Relaxed structures from a DFT study of the etch step (*Si)GeHCl2 → *SiCl + GeHCl(g) (GeHCl leaving) on Si(111), with one H on each top Si atom

They can include metastable forms and reference structures, such as a clean host or a free molecule. Learned potentials proposed many of the starting structures, and made any amorphous part.

A slab (2 Cl, 1 Ge, 18 H and 54 Si atoms), relaxed in r2SCAN+rVV10 with the first 27 atoms held:
75
Lattice="11.531 0 0 -5.7655 9.9861 0 0 0 25" pbc="T T F"
H 1.922 1.11 6
H 5.765 1.11 6
H 9.609 1.11 6
H 0 4.438 6
H 3.844 4.438 6
H 7.687 4.438 6
H -1.922 7.767 6
H 1.922 7.767 6
H 5.766 7.767 6
Si 1.922 1.11 7.496
Si 5.765 1.11 7.496
Si 9.609 1.11 7.496
Si 0 4.438 7.496
Si 3.844 4.438 7.496
Si 7.687 4.438 7.496
Si -1.922 7.767 7.496
Si 1.922 7.767 7.496
Si 5.766 7.767 7.496
Si 0 0 8.28
Si 3.844 0 8.28
Si 7.687 0 8.28
Si -1.922 3.329 8.28
Si 1.922 3.329 8.28
Si 5.766 3.329 8.28
Si -3.844 6.657 8.28
Si 0 6.657 8.28
Si 3.844 6.657 8.28
Si 0 0 10.626
Si 3.846 0.004 10.629
Si 7.686 0.002 10.628
Si -1.922 3.33 10.627
Si 1.924 3.326 10.632
Si 5.763 3.332 10.635
Si -0.003 6.66 10.627
Si 3.847 6.659 10.631
Si 7.687 6.655 10.63
Si -0.001 2.221 11.41
Si 3.844 2.22 11.435
Si 7.687 2.22 11.414
Si -1.92 5.547 11.418
Si 1.922 5.55 11.407
Si 5.766 5.548 11.435
Si -3.841 8.876 11.403
Si 0.002 8.878 11.416
Si 3.844 8.88 11.411
Si -3.838 8.875 13.746
Si -0.001 2.216 13.758
Si 3.842 2.2 13.801
Si 7.687 2.221 13.761
Si -1.919 5.549 13.77
Si 1.916 5.555 13.757
Si 5.783 5.563 13.8
Si 0.003 8.877 13.767
Si 3.847 8.882 13.76
Si 1.905 1.095 14.534
Si 5.781 1.103 14.546
Si 9.608 1.113 14.528
Si 0.002 4.432 14.528
Si 3.843 4.441 14.505
Si 7.701 4.432 14.546
Si -1.921 7.77 14.53
Si 1.929 7.771 14.528
Si 5.773 7.793 14.534
H 1.86 1.058 16.023
H 5.811 1.088 16.037
H 9.611 1.113 16.023
H 0.012 4.429 16.024
H 7.725 4.413 16.039
H -1.929 7.776 16.025
H 1.935 7.762 16.024
H 5.784 7.853 16.022
Ge 3.662 4.543 16.898
H 2.433 5.246 17.474
Cl 3.659 2.57 17.787
Cl 5.361 5.545 17.787

A slab (2 Cl, 1 Ge, 18 H and 54 Si atoms), relaxed in r2SCAN+rVV10 with the first 27 atoms held:
75
Lattice="11.531 0 0 -5.7655 9.9861 0 0 0 25" pbc="T T F"
H 1.922 1.11 6
H 5.765 1.11 6
H 9.609 1.11 6
H 0 4.438 6
H 3.844 4.438 6
H 7.687 4.438 6
H -1.922 7.767 6
H 1.922 7.767 6
H 5.766 7.767 6
Si 1.922 1.11 7.496
Si 5.765 1.11 7.496
Si 9.609 1.11 7.496
Si 0 4.438 7.496
Si 3.844 4.438 7.496
Si 7.687 4.438 7.496
Si -1.922 7.767 7.496
Si 1.922 7.767 7.496
Si 5.766 7.767 7.496
Si 0 0 8.28
Si 3.844 0 8.28
Si 7.687 0 8.28
Si -1.922 3.329 8.28
Si 1.922 3.329 8.28
Si 5.766 3.329 8.28
Si -3.844 6.657 8.28
Si 0 6.657 8.28
Si 3.844 6.657 8.28
Si 0.002 0.001 10.627
Si 3.842 0.004 10.63
Si 7.687 -0.001 10.626
Si -1.92 3.329 10.627
Si 1.926 3.33 10.636
Si 5.764 3.326 10.632
Si -3.842 6.66 10.627
Si 0.001 6.653 10.629
Si 3.84 6.657 10.631
Si 0.002 2.219 11.412
Si 3.846 2.22 11.437
Si 7.69 2.219 11.411
Si -1.923 5.547 11.413
Si 1.922 5.547 11.435
Si 5.767 5.549 11.407
Si -3.843 8.878 11.417
Si -0.002 8.873 11.401
Si 3.846 8.877 11.41
Si -0.003 8.871 13.743
Si 0.002 2.219 13.76
Si 3.85 2.199 13.803
Si 7.692 2.214 13.759
Si -1.925 5.548 13.763
Si 1.905 5.558 13.799
Si 5.774 5.553 13.757
Si -3.841 8.877 13.768
Si 3.843 8.88 13.757
Si 1.911 1.105 14.547
Si 5.788 1.088 14.531
Si 9.614 1.109 14.526
Si -0.017 4.428 14.541
Si 3.846 4.441 14.508
Si 7.688 4.431 14.526
Si -1.919 7.766 14.528
Si 1.919 7.788 14.532
Si 5.763 7.772 14.525
H 5.839 1.039 16.019
H 1.886 1.095 16.039
H 9.613 1.106 16.021
H -0.056 4.407 16.032
H 7.682 4.43 16.022
H -1.908 7.77 16.023
H 1.912 7.844 16.021
H 5.756 7.772 16.021
Ge 4.006 4.567 16.902
H 5.17 5.369 17.485
Cl 4.158 2.606 17.799
Cl 2.228 5.435 17.778

A slab (2 Cl, 1 Ge, 18 H and 54 Si atoms), relaxed in r2SCAN+rVV10 with the first 27 atoms held:
75
Lattice="11.531 0 0 -5.7655 9.9861 0 0 0 25" pbc="T T F"
H 1.922 1.11 6
H 5.765 1.11 6
H 9.609 1.11 6
H 0 4.438 6
H 3.844 4.438 6
H 7.687 4.438 6
H -1.922 7.767 6
H 1.922 7.767 6
H 5.766 7.767 6
Si 1.922 1.11 7.496
Si 5.765 1.11 7.496
Si 9.609 1.11 7.496
Si 0 4.438 7.496
Si 3.844 4.438 7.496
Si 7.687 4.438 7.496
Si -1.922 7.767 7.496
Si 1.922 7.767 7.496
Si 5.766 7.767 7.496
Si 0 0 8.28
Si 3.844 0 8.28
Si 7.687 0 8.28
Si -1.922 3.329 8.28
Si 1.922 3.329 8.28
Si 5.766 3.329 8.28
Si -3.844 6.657 8.28
Si 0 6.657 8.28
Si 3.844 6.657 8.28
Si 3.841 0.001 10.623
Si 7.691 0.001 10.629
Si 11.529 0 10.63
Si 1.922 3.329 10.632
Si 5.768 3.33 10.634
Si 9.608 3.327 10.63
Si 0 6.654 10.623
Si 3.847 6.659 10.634
Si 7.685 6.656 10.631
Si 0.001 2.219 11.418
Si 3.846 2.218 11.416
Si 7.688 2.219 11.425
Si -1.92 5.547 11.41
Si 1.923 5.55 11.415
Si 5.766 5.547 11.434
Si -3.843 8.877 11.41
Si -0.002 8.875 11.389
Si 3.845 8.877 11.425
Si -0.006 8.873 13.725
Si 0 2.218 13.771
Si 3.85 2.202 13.771
Si 7.689 2.217 13.779
Si -1.921 5.55 13.757
Si 1.91 5.561 13.77
Si 5.784 5.557 13.798
Si -3.841 8.874 13.757
Si 3.844 8.877 13.78
Si 1.92 1.104 14.53
Si 5.774 1.085 14.526
Si 9.611 1.109 14.54
Si -0.005 4.438 14.53
Si 3.842 4.436 14.496
Si 7.706 4.435 14.548
Si -1.916 7.769 14.518
Si 1.905 7.785 14.526
Si 5.773 7.782 14.548
H 5.772 1.012 16.014
H 1.923 1.096 16.025
H 9.616 1.113 16.035
H -0.009 4.445 16.025
H 7.749 4.455 16.038
H -1.903 7.776 16.012
H 1.84 7.818 16.013
H 5.812 7.807 16.038
Ge 3.688 4.346 16.876
H 2.479 3.643 17.492
Cl 5.417 3.362 17.728
Cl 3.693 6.334 17.731

A molecule (1 Cl, 1 Ge and 1 H atoms), relaxed in r2SCAN+rVV10:
3
pbc="F F F"
Ge 0.141 -0.709 -0.488
H -0.94 -0.641 0.68
Cl 0.799 1.35 -0.192
